Relaxed structures from a DFT study of the midpoint of the slip by 1/6[11-2] on (111) in a random fcc Au0.917Pd0.083 alloy

They can include metastable forms and reference structures, such as a clean host or a free molecule. Learned potentials proposed many of the starting structures, and made any amorphous part.

The alloy (Au66Pd6), relaxed in r2SCAN with the slip held at 50% of its length:
72
Lattice="8.7087 -5.028 0 0 10.056 0 -0.7257 0.419 14.3191" pbc="T T T"
Au 7.986 -1.251 1.325
Au 5.051 -1.227 1.345
Pd 3.633 1.249 1.323
Au 0.752 1.252 1.31
Au 6.507 1.265 1.313
Au 2.204 3.739 1.31
Au 5.061 3.736 1.306
Au 7.985 3.774 1.322
Au 0.728 6.282 1.329
Au 3.627 6.273 1.321
Au 6.525 6.287 1.322
Au 2.203 -1.236 1.35
Au 5.074 -2.921 3.706
Au 7.995 -2.94 3.699
Pd 3.628 -0.435 3.713
Au 6.517 -0.425 3.706
Au 2.206 2.056 3.681
Au 5.048 2.06 3.684
Au 7.968 2.09 3.707
Au 0.745 4.607 3.712
Au 3.618 4.606 3.722
Au 6.517 4.601 3.702
Au 2.184 7.122 3.72
Au 0.744 9.623 3.706
Au 6.542 -2.103 6.083
Au 2.191 0.411 6.058
Au 5.068 0.409 6.058
Au 7.999 0.415 6.079
Au 0.751 2.949 6.071
Au 6.504 2.934 6.087
Au 3.623 2.957 6.093
Au 5.057 5.437 6.091
Au 7.989 5.441 6.071
Pd 2.174 5.452 6.08
Au 0.725 7.936 6.085
Au 3.62 7.948 6.066
Au 2.177 -1.256 8.446
Au 5.078 -1.255 8.444
Au 0.733 1.261 8.442
Au 3.635 1.285 8.445
Au 6.514 1.276 8.444
Au 2.187 3.791 8.448
Au 7.963 3.765 8.446
Au 0.733 6.269 8.447
Au 3.628 6.265 8.431
Au 6.523 6.267 8.445
Au 7.991 -1.251 8.462
Pd 5.074 3.776 8.452
Au 5.076 -2.931 10.816
Au 7.994 -2.906 10.818
Au 0.732 -0.412 10.824
Au 3.625 -0.411 10.822
Au 6.545 -0.405 10.824
Au 2.178 2.123 10.831
Au 5.07 2.118 10.819
Au 7.997 2.081 10.818
Pd 0.73 4.611 10.806
Au 3.62 4.598 10.812
Au 6.525 4.608 10.8
Au 2.169 7.101 10.817
Au 7.98 -4.601 13.187
Au 3.628 -2.086 13.202
Au 6.525 -2.086 13.201
Au 8.004 0.416 13.18
Au 2.19 0.46 13.227
Au 5.057 0.451 13.206
Au 0.755 2.946 13.182
Pd 3.631 2.94 13.192
Au 6.515 2.938 13.192
Au 2.184 5.428 13.176
Au 5.067 5.429 13.196
Au 0.732 7.975 13.212

The alloy (Au66Pd6), relaxed in r2SCAN with the slip held at 50% of its length:
72
Lattice="8.7087 -5.028 0 0 10.056 0 0 -0.838 14.3163" pbc="T T T"
Au 7.246 -4.192 1.243
Au 1.467 0.839 1.234
Pd 4.358 0.837 1.231
Au 7.249 0.832 1.235
Au 2.928 3.316 1.217
Au 5.779 3.311 1.224
Au 0.009 3.35 1.244
Au 8.705 3.354 1.243
Au 1.462 5.865 1.243
Au 2.923 -1.649 1.269
Au 5.787 -1.649 1.268
Au 4.349 5.874 1.252
Pd 4.355 -1.693 3.695
Au 7.245 -1.685 3.69
Au 0.01 0.833 3.682
Au 2.927 0.803 3.659
Au 5.779 0.805 3.66
Au 8.696 0.836 3.687
Au 4.342 3.34 3.691
Au 7.242 3.346 3.682
Au 1.469 3.356 3.692
Au 2.908 5.861 3.707
Au 5.8 5.876 3.693
Au 1.469 8.366 3.69
Au 2.916 -0.845 6.05
Au 5.796 -0.847 6.048
Au 7.267 -3.359 6.074
Au 1.476 1.693 6.06
Au 4.349 1.699 6.079
Au 7.232 1.677 6.076
Au 0.017 4.187 6.069
Pd 2.902 4.191 6.071
Au 5.78 4.178 6.077
Au 1.453 6.68 6.074
Au 4.344 6.694 6.055
Au 0.003 9.213 6.062
Au 5.804 -2.512 8.437
Au 1.458 0.004 8.432
Au 4.361 0.029 8.436
Au 7.24 0.019 8.436
Au 2.911 2.533 8.439
Pd 5.801 2.517 8.441
Au 8.689 2.509 8.437
Au 1.46 5.012 8.437
Au 4.355 5.009 8.42
Au 7.246 5.01 8.436
Au 2.902 7.543 8.441
Au 0.008 2.521 8.454
Au 4.355 -1.667 10.809
Au 7.271 -1.663 10.813
Au 0.008 0.863 10.807
Au 2.901 0.868 10.818
Au 5.798 0.859 10.807
Au 4.345 3.34 10.8
Pd 1.454 3.356 10.799
Au 7.25 3.351 10.789
Au 2.896 5.843 10.806
Au 0.015 5.853 10.803
Au 5.802 5.867 10.809
Au 1.457 8.389 10.814
Au 7.246 -3.342 13.187
Au 2.928 -0.799 13.199
Au 5.789 -0.803 13.195
Au 1.47 1.694 13.159
Pd 4.358 1.679 13.167
Au 7.245 1.679 13.171
Au 0.016 4.189 13.162
Au 2.909 4.167 13.161
Au 5.788 4.17 13.18
Au 8.706 4.2 13.173
Au 1.461 6.717 13.187
Au 4.351 6.712 13.184

The alloy (Au66Pd6), relaxed in r2SCAN with the slip held at 50% of its length:
72
Lattice="8.7087 -5.028 0 0 10.056 0 0.7257 0.419 14.3159" pbc="T T T"
Au 8.716 -1.673 1.224
Au 5.782 -1.646 1.245
Au 1.467 0.84 1.217
Pd 4.356 0.833 1.218
Au 7.248 0.835 1.219
Au 2.931 3.317 1.196
Au 5.78 3.314 1.206
Au 8.708 3.352 1.226
Au 1.464 5.866 1.224
Au 4.348 5.859 1.226
Au 7.244 5.865 1.224
Au 2.927 8.409 1.25
Au 8.714 -3.36 3.599
Au 7.24 -0.851 3.607
Pd 4.355 -0.848 3.605
Au 2.928 1.642 3.575
Au 5.771 1.639 3.583
Au 8.7 1.671 3.61
Au 1.469 4.188 3.601
Au 4.348 4.187 3.625
Au 7.244 4.176 3.6
Au 2.921 6.71 3.628
Au 5.791 6.709 3.61
Au 1.471 9.211 3.611
Au 5.061 -2.113 6.032
Au 0.729 0.418 6.048
Au 3.635 0.411 6.023
Au 6.521 0.41 6.033
Au 2.202 2.948 6.037
Au 0.745 5.447 6.049
Au 7.988 -2.101 6.053
Au 7.963 2.937 6.065
Au 5.08 2.952 6.065
Pd 3.628 5.448 6.053
Au 6.507 5.431 6.058
Au 2.185 7.944 6.053
Au 7.972 -3.788 8.426
Au 3.631 -1.254 8.426
Au 6.528 -1.256 8.424
Au 2.184 1.262 8.423
Au 5.085 1.285 8.427
Au 7.965 1.275 8.425
Au 0.733 3.778 8.441
Au 3.637 3.79 8.426
Pd 6.526 3.776 8.435
Au 2.185 6.27 8.425
Au 5.081 6.264 8.41
Au 0.708 8.793 8.428
Au 6.527 -2.932 10.799
Au 2.185 -0.41 10.805
Au 5.081 -0.41 10.803
Au 7.996 -0.406 10.804
Au 0.733 2.12 10.797
Au 3.627 2.125 10.81
Au 6.524 2.116 10.799
Pd 2.179 4.612 10.788
Au 5.07 4.596 10.791
Au 7.978 4.608 10.781
Au 0.742 7.109 10.795
Au 3.622 7.101 10.795
Au 2.193 2.951 13.145
Au 3.632 5.422 13.146
Au 5.077 -2.09 13.173
Au 7.971 -2.085 13.179
Au 0.725 0.43 13.164
Au 3.654 0.459 13.188
Au 6.513 0.456 13.185
Pd 5.085 2.936 13.157
Au 7.973 2.937 13.16
Au 0.74 5.447 13.15
Au 6.516 5.425 13.164
Au 2.19 7.974 13.178

The alloy (Au66Pd6), relaxed in r2SCAN with the slip held at 50% of its length:
72
Lattice="8.7087 -5.028 0 0 10.056 0 -0.7257 0.419 14.3207" pbc="T T T"
Au 2.927 -1.647 1.237
Au 5.783 -1.645 1.232
Au 1.467 0.84 1.206
Pd 4.357 0.834 1.208
Au 7.247 0.835 1.203
Au 2.929 3.317 1.186
Au 5.779 3.316 1.193
Au 0.007 3.354 1.211
Au 1.463 5.864 1.209
Au 4.35 5.859 1.21
Au 7.246 5.864 1.212
Au -0.001 8.38 1.212
Au 5.798 -3.341 3.587
Pd 4.356 -0.851 3.584
Au 7.244 -0.846 3.588
Au 2.932 1.638 3.559
Au 5.774 1.64 3.562
Au 0.009 1.669 3.584
Au 1.472 4.187 3.587
Au 4.344 4.187 3.601
Au 7.239 4.182 3.581
Au -0.012 6.698 3.585
Au 2.91 6.705 3.598
Au 1.469 9.206 3.589
Au 2.921 -0.01 5.948
Au 5.796 -0.007 5.944
Au 4.347 7.536 5.949
Au 7.267 -2.521 5.976
Au 1.479 2.522 5.955
Au 4.34 2.544 5.987
Au 7.235 2.512 5.962
Au 0.022 5.017 5.965
Pd 2.902 5.03 5.958
Au 5.77 5.028 5.992
Au 1.454 7.517 5.972
Au 0.001 10.047 5.962
Au 5.077 -1.251 8.403
Au 7.994 -1.245 8.429
Au 0.726 1.261 8.406
Au 3.627 1.281 8.412
Au 6.508 1.277 8.407
Au 2.194 3.784 8.399
Pd 5.072 3.774 8.418
Au 7.958 3.769 8.407
Au 0.735 6.268 8.417
Au 3.646 6.258 8.38
Au 6.523 6.276 8.416
Au 2.175 8.799 8.408
Au 5.075 -2.93 10.789
Au 7.991 -2.907 10.791
Au 0.732 -0.411 10.796
Au 3.629 -0.412 10.793
Au 6.545 -0.406 10.795
Au 2.175 2.126 10.801
Au 5.071 2.116 10.791
Au 8 2.082 10.786
Pd 0.728 4.613 10.785
Au 3.617 4.597 10.777
Au 6.525 4.608 10.773
Au 2.174 7.1 10.784
Au 7.996 0.419 13.144
Au 0.743 2.951 13.141
Au 2.182 5.422 13.139
Au 7.983 -4.598 13.158
Au 3.625 -2.09 13.167
Au 6.518 -2.085 13.173
Au 2.203 0.459 13.183
Au 5.061 0.456 13.178
Pd 3.632 2.936 13.151
Au 6.521 2.937 13.152
Au 5.065 5.425 13.156
Au 0.738 7.975 13.17

The alloy (Au66Pd6), relaxed in r2SCAN with the slip held at 50% of its length:
72
Lattice="8.7087 -5.028 0 0 10.056 0 0 -0.838 14.3186" pbc="T T T"
Au 7.246 -4.191 1.202
Au 2.928 -1.647 1.229
Au 5.783 -1.645 1.225
Au 1.467 0.84 1.198
Pd 4.357 0.832 1.205
Au 7.248 0.835 1.197
Au 2.928 3.317 1.179
Au 5.779 3.316 1.186
Au 0.006 3.354 1.204
Au 1.462 5.864 1.203
Au 4.351 5.86 1.202
Au 0 8.38 1.203
Au 5.797 -3.341 3.576
Au 1.469 -0.851 3.579
Pd 4.355 -0.852 3.581
Au 7.244 -0.846 3.578
Au 2.931 1.639 3.55
Au 5.776 1.639 3.552
Au 0.01 1.67 3.574
Au 8.696 1.671 3.576
Au 1.471 4.187 3.579
Au 4.342 4.187 3.587
Au 7.241 4.18 3.569
Au 2.91 6.705 3.587
Au 4.344 -2.527 5.937
Au 0.006 -0.005 5.943
Au 2.916 -0.005 5.93
Au 5.793 -0.011 5.928
Au 1.477 2.532 5.943
Au 0.015 5.021 5.948
Pd 2.9 5.034 5.939
Au 7.265 -2.522 5.955
Au 4.35 2.539 5.959
Au 7.232 2.513 5.955
Au 5.784 5.018 5.958
Au 1.452 7.516 5.954
Au 7.246 -4.213 8.327
Au 2.903 -1.669 8.325
Au 5.8 -1.673 8.327
Au 1.459 0.852 8.328
Au 4.362 0.872 8.325
Au 7.243 0.855 8.325
Au 0.003 3.348 8.348
Au 8.693 3.349 8.323
Au 2.913 3.371 8.326
Pd 5.804 3.357 8.324
Au 1.46 5.849 8.316
Au 4.35 5.841 8.306
Au 7.255 3.361 10.745
Au 4.355 -1.673 10.778
Au 7.267 -1.667 10.78
Au 0.01 0.869 10.767
Au 2.906 0.872 10.783
Au 5.796 0.857 10.779
Au 4.344 3.341 10.76
Pd 1.452 3.358 10.764
Au 2.896 5.84 10.766
Au 0.012 5.856 10.763
Au 5.801 5.857 10.762
Au 1.46 8.389 10.776
Au 1.467 1.695 13.128
Pd 4.358 1.678 13.146
Au 7.247 1.683 13.141
Au 0.013 4.191 13.131
Au 2.907 4.164 13.13
Au 5.791 4.166 13.143
Au 0.001 9.23 13.144
Au 7.244 -3.343 13.158
Au 2.929 -0.797 13.172
Au 5.786 -0.8 13.169
Au 1.464 6.717 13.158
Au 4.352 6.708 13.153

The alloy (Au66Pd6), relaxed in r2SCAN with the slip held at 50% of its length:
72
Lattice="8.7087 -5.028 0 0 10.056 0 0.7257 0.419 14.3179" pbc="T T T"
Au 8.717 -1.672 1.192
Au 5.785 -1.645 1.215
Au 1.469 0.838 1.188
Pd 4.358 0.833 1.196
Au 7.246 0.838 1.185
Au 2.928 3.314 1.17
Au 5.777 3.316 1.174
Au 8.707 3.352 1.191
Au 1.459 5.864 1.194
Au 4.35 5.858 1.192
Au 7.248 5.868 1.193
Au 2.928 8.408 1.218
Au 2.932 1.639 3.543
Au 5.776 1.64 3.545
Au 8.719 -3.357 3.564
Pd 4.354 -0.854 3.57
Au 7.244 -0.846 3.569
Au 8.695 1.671 3.568
Au 1.471 4.188 3.572
Au 4.342 4.187 3.582
Au 7.24 4.18 3.56
Au 2.909 6.704 3.58
Au 5.798 6.715 3.568
Au 1.469 9.205 3.568
Au 7.267 -2.522 5.945
Au 2.916 -0.007 5.917
Au 5.793 -0.011 5.915
Au 8.725 -0.005 5.937
Au 1.477 2.531 5.93
Au 4.35 2.538 5.95
Au 7.231 2.515 5.945
Pd 2.901 5.033 5.936
Au 8.712 5.022 5.93
Au 1.451 7.518 5.943
Au 4.345 7.531 5.925
Au 5.784 5.018 5.951
Au 5.805 -1.673 8.308
Au 8.719 -1.67 8.326
Au 1.459 0.843 8.301
Au 4.363 0.866 8.305
Au 7.239 0.854 8.303
Au 8.685 3.348 8.305
Au 2.914 3.373 8.306
Pd 5.797 3.355 8.311
Au 1.46 5.849 8.304
Au 4.354 5.848 8.29
Au 7.247 5.848 8.31
Au 2.903 8.382 8.307
Au 8.72 -3.328 10.689
Au 4.353 -0.826 10.692
Au 7.28 -0.82 10.699
Au 2.901 1.698 10.689
Au 5.806 1.699 10.692
Au 8.723 1.659 10.674
Pd 1.462 4.193 10.676
Au 4.35 4.182 10.684
Au 7.238 4.186 10.671
Au 2.892 6.683 10.686
Au 5.799 6.713 10.687
Au 1.447 9.22 10.685
Au 5.084 -2.089 13.139
Au 7.981 -2.082 13.138
Au 0.731 0.426 13.13
Au 2.189 2.95 13.105
Pd 5.078 2.937 13.123
Au 7.967 2.936 13.116
Au 0.729 5.445 13.106
Au 3.632 5.426 13.121
Au 6.518 5.427 13.127
Au 2.191 7.972 13.138
Au 3.66 0.46 13.151
Au 6.509 0.456 13.15

The alloy (Au66Pd6), relaxed in r2SCAN with the slip held at 50% of its length:
72
Lattice="8.7088 -5.028 0 0 10.056 0 -0.7257 0.419 14.3161" pbc="T T T"
Au 5.091 -1.251 1.339
Au 7.979 -1.233 1.345
Au 6.551 1.238 1.34
Au 0.724 1.267 1.32
Au 3.623 1.261 1.327
Au 8.001 3.749 1.325
Au 2.161 3.81 1.296
Au 5.074 3.764 1.326
Pd 0.729 6.292 1.332
Au 3.604 6.285 1.293
Au 6.529 6.279 1.323
Au 2.181 8.794 1.33
Au 5.083 -2.919 3.7
Au 7.965 -2.909 3.707
Au 0.729 -0.412 3.707
Au 3.662 -0.411 3.727
Pd 6.526 -0.421 3.712
Au 2.17 2.109 3.702
Au 5.095 2.055 3.725
Au 7.987 2.068 3.692
Au 0.703 4.621 3.691
Au 3.628 4.604 3.698
Au 6.532 4.596 3.702
Au 2.173 7.121 3.685
Au 7.978 -4.606 6.072
Au 3.632 -2.077 6.078
Au 6.517 -2.051 6.073
Au 2.192 0.421 6.08
Pd 5.073 0.419 6.084
Au 7.942 0.403 6.065
Au 0.706 2.946 6.089
Au 3.634 2.912 6.08
Au 6.521 2.911 6.077
Au 2.171 5.445 6.067
Au 5.079 5.452 6.073
Au 0.723 7.955 6.079
Au 6.536 -3.74 8.438
Pd 7.978 -1.253 8.443
Au 5.089 -1.242 8.441
Au 3.639 1.236 8.448
Au 6.531 1.234 8.427
Au 0.717 1.272 8.441
Au 2.155 3.764 8.447
Au 7.979 3.772 8.448
Au 0.706 6.261 8.44
Au 3.621 6.284 8.445
Au 2.183 -1.26 8.469
Au 5.073 3.774 8.455
Au 5.073 -2.911 10.812
Au 7.99 -2.92 10.797
Au 0.751 -0.427 10.824
Pd 3.642 -0.43 10.809
Au 6.532 -0.422 10.803
Au 2.196 2.068 10.813
Au 5.074 2.073 10.817
Au 7.981 2.094 10.821
Au 0.724 4.609 10.815
Au 3.613 4.615 10.833
Au 6.528 4.614 10.821
Au 2.182 7.126 10.834
Au 7.992 -4.61 13.191
Au 3.628 -2.094 13.183
Au 6.548 -2.093 13.199
Au 2.2 0.407 13.18
Au 5.082 0.409 13.182
Au 8.018 0.419 13.224
Au 0.746 2.948 13.187
Au 6.54 2.922 13.209
Au 3.62 2.952 13.199
Pd 2.18 5.453 13.183
Au 5.059 5.455 13.198
Au 0.739 7.931 13.228

The alloy (Au66Pd6), relaxed in r2SCAN with the slip held at 50% of its length:
72
Lattice="8.7088 -5.028 0 0 10.056 0 0 -0.838 14.3203" pbc="T T T"
Au 7.26 -4.186 1.239
Au 1.461 0.845 1.235
Au 4.358 0.846 1.243
Au 7.27 0.826 1.245
Au 2.886 3.403 1.22
Au 5.808 3.353 1.239
Pd 1.449 5.866 1.241
Au 4.319 5.867 1.208
Au 0.015 8.356 1.239
Au 2.905 -1.693 1.254
Au 5.811 -1.68 1.265
Au 8.705 -1.66 1.264
Au 8.694 -4.163 3.685
Au 4.388 -1.668 3.712
Pd 7.257 -1.675 3.694
Au 2.895 0.841 3.691
Au 5.819 0.792 3.705
Au 4.352 3.345 3.681
Au 7.253 3.343 3.683
Au 1.434 3.363 3.681
Au 0.002 5.846 3.669
Au 2.9 5.871 3.658
Au 5.809 5.888 3.672
Au 1.452 8.375 3.686
Au 7.242 -3.307 6.061
Au 8.667 -0.851 6.056
Au 2.916 -0.838 6.071
Pd 5.797 -0.838 6.077
Au 1.431 1.69 6.079
Au 4.36 1.656 6.071
Au 7.244 1.655 6.067
Au 2.899 4.19 6.059
Au 5.807 4.196 6.06
Au 8.705 4.193 6.058
Au 1.45 6.694 6.066
Au 4.36 6.721 6.067
Au 5.814 -2.498 8.434
Pd 8.704 -2.51 8.434
Au 1.441 0.014 8.434
Au 4.363 -0.022 8.44
Au 7.257 -0.023 8.418
Au 2.88 2.506 8.441
Au 5.799 2.517 8.445
Au 8.706 2.515 8.436
Au 1.433 5.004 8.434
Au 4.348 5.027 8.437
Au 7.263 5.06 8.427
Au 2.908 7.538 8.462
Pd 4.366 -1.686 10.804
Au 7.259 -1.677 10.793
Au 2.921 0.808 10.803
Au 5.797 0.816 10.805
Au 8.705 0.839 10.808
Au 0.007 0.853 10.789
Au 1.45 3.352 10.807
Au 4.341 3.356 10.821
Au 7.256 3.36 10.807
Au 2.909 5.866 10.825
Au 5.8 5.889 10.8
Au 1.475 8.371 10.816
Au 7.271 -3.344 13.182
Au 2.922 -0.852 13.168
Au 5.809 -0.848 13.165
Au 1.469 1.693 13.174
Au 4.344 1.696 13.183
Au 7.259 1.67 13.181
Au 0.042 4.192 13.202
Pd 2.905 4.195 13.169
Au 5.788 4.198 13.178
Au 1.471 6.666 13.205
Au 4.356 6.704 13.166
Au 0.009 9.216 13.176

The alloy (Au66Pd6), relaxed in r2SCAN with the slip held at 50% of its length:
72
Lattice="8.7088 -5.028 0 0 10.056 0 0.7257 0.419 14.3191" pbc="T T T"
Au 5.816 -1.672 1.236
Au 8.706 -1.655 1.24
Au 1.456 0.847 1.215
Au 4.357 0.848 1.221
Au 7.274 0.821 1.24
Au 5.807 3.344 1.23
Au 8.726 3.326 1.223
Au 2.884 3.4 1.201
Pd 1.45 5.868 1.22
Au 4.32 5.868 1.198
Au 7.256 5.857 1.218
Au 2.904 8.375 1.228
Au 8.692 -3.33 3.606
Au 4.384 -0.827 3.612
Pd 7.254 -0.843 3.61
Au 5.83 1.643 3.631
Au 8.703 1.645 3.597
Au 2.903 1.691 3.598
Au 1.43 4.199 3.588
Au 4.357 4.187 3.599
Au 7.26 4.182 3.6
Au 2.887 6.697 3.579
Au 5.81 6.717 3.596
Au 1.454 9.225 3.603
Au 5.101 -2.068 6.043
Au 7.967 -2.058 6.046
Au 0.721 0.416 6.042
Au 3.643 0.427 6.049
Au 7.963 2.905 6.044
Au 0.685 5.426 6.047
Au 3.625 5.452 6.039
Au 6.534 5.45 6.046
Au 2.182 7.956 6.048
Pd 6.517 0.42 6.053
Au 2.15 2.944 6.058
Au 5.079 2.919 6.052
Au 7.99 -3.742 8.421
Au 3.636 -1.26 8.449
Au 6.542 -1.24 8.423
Au 5.088 1.237 8.429
Au 7.981 1.234 8.408
Au 2.167 1.27 8.422
Pd 0.722 3.774 8.43
Au 3.604 3.765 8.429
Au 6.523 3.774 8.434
Au 2.158 6.261 8.423
Au 5.073 6.287 8.425
Au 0.722 8.798 8.425
Au 6.526 -2.91 10.792
Au 2.202 -0.428 10.804
Pd 5.093 -0.428 10.795
Au 7.984 -0.421 10.787
Au 0.734 2.108 10.781
Au 3.646 2.067 10.793
Au 6.522 2.073 10.797
Au 2.178 4.61 10.801
Au 5.065 4.614 10.813
Au 7.98 4.615 10.799
Au 0.722 7.124 10.801
Au 3.634 7.124 10.815
Au 5.082 -2.096 13.155
Au 7.998 -2.092 13.17
Au 0.735 0.415 13.163
Au 3.648 0.407 13.151
Au 6.536 0.412 13.155
Au 7.983 2.926 13.174
Au 2.194 2.951 13.163
Au 5.07 2.953 13.172
Au 0.766 5.45 13.19
Pd 3.632 5.454 13.163
Au 6.512 5.453 13.168
Au 2.197 7.924 13.194

The alloy (Au66Pd6), relaxed in r2SCAN with the slip held at 50% of its length:
72
Lattice="8.7088 -5.028 0 0 10.056 0 -0.7257 0.419 14.3194" pbc="T T T"
Au 5.815 -1.671 1.229
Au 1.454 0.847 1.204
Au 4.354 0.844 1.211
Au 7.276 0.822 1.227
Au 5.806 3.343 1.221
Au -0.003 3.375 1.23
Au 2.884 3.398 1.19
Pd 1.455 5.87 1.213
Au 4.32 5.867 1.185
Au 7.256 5.858 1.206
Au 0.017 8.357 1.212
Au 2.904 8.374 1.217
Au 5.81 -3.342 3.577
Au 1.457 -0.829 3.587
Au 4.387 -0.831 3.603
Pd 7.254 -0.842 3.591
Au 5.822 1.634 3.604
Au -0.02 1.701 3.586
Au 2.896 1.69 3.578
Au 1.427 4.206 3.571
Au 4.354 4.185 3.581
Au 7.261 4.18 3.581
Au 0.004 6.677 3.572
Au 2.895 6.701 3.565
Au 4.358 -2.504 5.961
Au 7.23 -2.464 5.966
Au -0.001 0.009 5.96
Au 2.922 -0.003 5.968
Pd 5.797 -0.001 5.964
Au 1.436 2.526 5.966
Au 4.366 2.492 5.968
Au 7.253 2.498 5.96
Au -0.055 5.022 5.964
Au 2.895 5.022 5.958
Au 5.809 5.029 5.964
Au 1.451 7.535 5.968
Au 6.534 -3.745 8.402
Au 2.187 -1.256 8.431
Pd 7.975 -1.252 8.407
Au 5.097 -1.249 8.399
Au 3.639 1.234 8.417
Au 6.543 1.231 8.382
Au 0.71 1.275 8.406
Au 2.148 3.769 8.413
Au 5.07 3.77 8.415
Au 7.978 3.775 8.407
Au 0.709 6.268 8.407
Au 3.618 6.283 8.405
Au 5.073 -2.911 10.78
Au 7.99 -2.918 10.771
Au 0.751 -0.427 10.794
Pd 3.639 -0.43 10.789
Au 6.532 -0.42 10.771
Au 2.196 2.066 10.783
Au 5.073 2.071 10.787
Au 7.98 2.096 10.789
Au 0.724 4.611 10.791
Au 3.615 4.613 10.802
Au 6.529 4.615 10.79
Au 2.184 7.124 10.806
Au 3.632 -2.096 13.148
Au 2.196 0.407 13.145
Au 5.085 0.411 13.146
Au 7.992 -4.613 13.154
Au 6.545 -2.09 13.162
Au 8.024 0.424 13.183
Au 6.532 2.926 13.165
Au 0.742 2.95 13.154
Au 3.619 2.954 13.164
Pd 2.18 5.453 13.153
Au 5.06 5.452 13.16
Au 0.745 7.923 13.185

The alloy (Au66Pd6), relaxed in r2SCAN with the slip held at 50% of its length:
72
Lattice="8.7088 -5.028 0 0 10.056 0 0 -0.838 14.3184" pbc="T T T"
Au 7.255 -4.199 1.2
Au 2.904 -1.682 1.209
Au 5.814 -1.672 1.22
Au 8.706 -1.653 1.221
Au 1.454 0.847 1.196
Au 4.355 0.845 1.203
Au 7.276 0.821 1.219
Au 5.807 3.342 1.213
Au 2.884 3.398 1.181
Pd 1.454 5.871 1.205
Au 4.32 5.867 1.178
Au 0.017 8.356 1.203
Au 5.809 -3.341 3.569
Au 8.691 -3.327 3.576
Au 1.456 -0.829 3.576
Au 4.387 -0.83 3.594
Pd 7.252 -0.843 3.579
Au 5.822 1.634 3.595
Au 2.897 1.691 3.567
Au 1.429 4.204 3.56
Au 4.354 4.185 3.57
Au 7.26 4.178 3.574
Au 0.003 6.676 3.562
Au 2.896 6.702 3.555
Au 8.704 -5.024 5.941
Au 4.357 -2.493 5.947
Au 7.242 -2.471 5.942
Au 2.918 0.001 5.947
Pd 5.8 -0.001 5.948
Au 8.668 -0.017 5.936
Au 4.36 2.494 5.949
Au 7.246 2.491 5.95
Au 2.898 5.028 5.939
Au 5.803 5.034 5.946
Au 1.446 7.536 5.947
Au 1.434 2.527 5.956
Au 7.263 -4.157 8.316
Au 5.814 -1.666 8.325
Pd 8.707 -1.677 8.319
Au 4.366 0.818 8.315
Au 7.254 0.806 8.309
Au 1.446 0.855 8.319
Au 2.884 3.35 8.326
Au 5.8 3.356 8.333
Au 8.702 3.353 8.331
Au 1.432 5.838 8.321
Au 4.345 5.879 8.332
Au 2.903 -1.683 8.351
Pd 4.366 -1.686 10.769
Au 7.259 -1.673 10.752
Au 0.008 0.847 10.758
Au 2.918 0.811 10.76
Au 5.796 0.814 10.766
Au 8.704 0.83 10.762
Au 1.453 3.36 10.764
Au 4.341 3.36 10.783
Au 7.254 3.353 10.777
Au 2.91 5.87 10.785
Au 5.805 5.893 10.763
Au 1.473 8.366 10.781
Au 2.922 -0.849 13.133
Au 5.81 -0.846 13.136
Au 1.469 1.696 13.142
Pd 2.906 4.195 13.146
Au 5.785 4.196 13.149
Au 4.356 6.703 13.136
Au 0.009 9.215 13.146
Au 7.27 -3.346 13.152
Au 4.346 1.696 13.151
Au 7.258 1.667 13.153
Au 0.043 4.193 13.17
Au 1.47 6.666 13.171

The alloy (Au66Pd6), relaxed in r2SCAN with the slip held at 50% of its length:
72
Lattice="8.7088 -5.028 0 0 10.056 0 0.7257 0.419 14.318" pbc="T T T"
Au 5.814 -1.674 1.208
Au 8.706 -1.652 1.208
Au 1.453 0.849 1.184
Au 4.351 0.844 1.193
Au 7.275 0.82 1.207
Au 5.806 3.341 1.202
Au 8.728 3.328 1.194
Au 2.884 3.397 1.172
Pd 1.456 5.874 1.202
Au 4.321 5.866 1.168
Au 7.255 5.858 1.186
Au 2.906 8.376 1.198
Au 2.898 6.703 3.547
Au 8.69 -3.328 3.566
Au 4.387 -0.831 3.585
Pd 7.252 -0.841 3.57
Au 5.822 1.634 3.587
Au 8.71 1.649 3.554
Au 2.896 1.69 3.561
Au 1.428 4.204 3.551
Au 4.355 4.184 3.562
Au 7.26 4.179 3.564
Au 5.809 6.715 3.559
Au 1.456 9.228 3.567
Au 7.242 -2.471 5.931
Au 2.918 0.003 5.938
Pd 5.798 -0.001 5.941
Au 8.668 -0.015 5.925
Au 1.432 2.527 5.946
Au 4.36 2.493 5.94
Au 7.247 2.493 5.938
Au 2.896 5.026 5.925
Au 5.805 5.033 5.934
Au 8.705 5.033 5.932
Au 1.448 7.536 5.936
Au 4.357 7.56 5.937
Au 5.814 -1.663 8.302
Pd 8.704 -1.673 8.298
Au 4.365 0.817 8.307
Au 7.257 0.815 8.287
Au 1.442 0.854 8.303
Au 2.882 3.346 8.309
Au 5.802 3.353 8.315
Au 8.706 3.354 8.311
Au 1.433 5.844 8.303
Au 4.344 5.863 8.308
Au 7.262 5.898 8.298
Au 2.905 8.378 8.33
Au 8.713 -3.338 10.665
Pd 4.363 -0.845 10.675
Au 7.25 -0.847 10.664
Au 2.92 1.656 10.68
Au 5.795 1.652 10.687
Au 8.707 1.672 10.691
Au 1.443 4.191 10.678
Au 4.349 4.196 10.707
Au 7.263 4.193 10.688
Au 2.919 6.711 10.711
Au 5.791 6.716 10.682
Au 1.484 9.218 10.699
Au 5.073 -2.1 13.111
Au 7.995 -2.087 13.127
Au 0.725 0.418 13.125
Au 3.636 0.403 13.106
Au 6.538 0.409 13.123
Au 5.073 2.946 13.135
Au 7.987 2.927 13.138
Au 2.196 2.952 13.121
Au 6.509 5.447 13.128
Pd 3.636 5.451 13.131
Au 0.781 5.459 13.155
Au 2.203 7.932 13.153
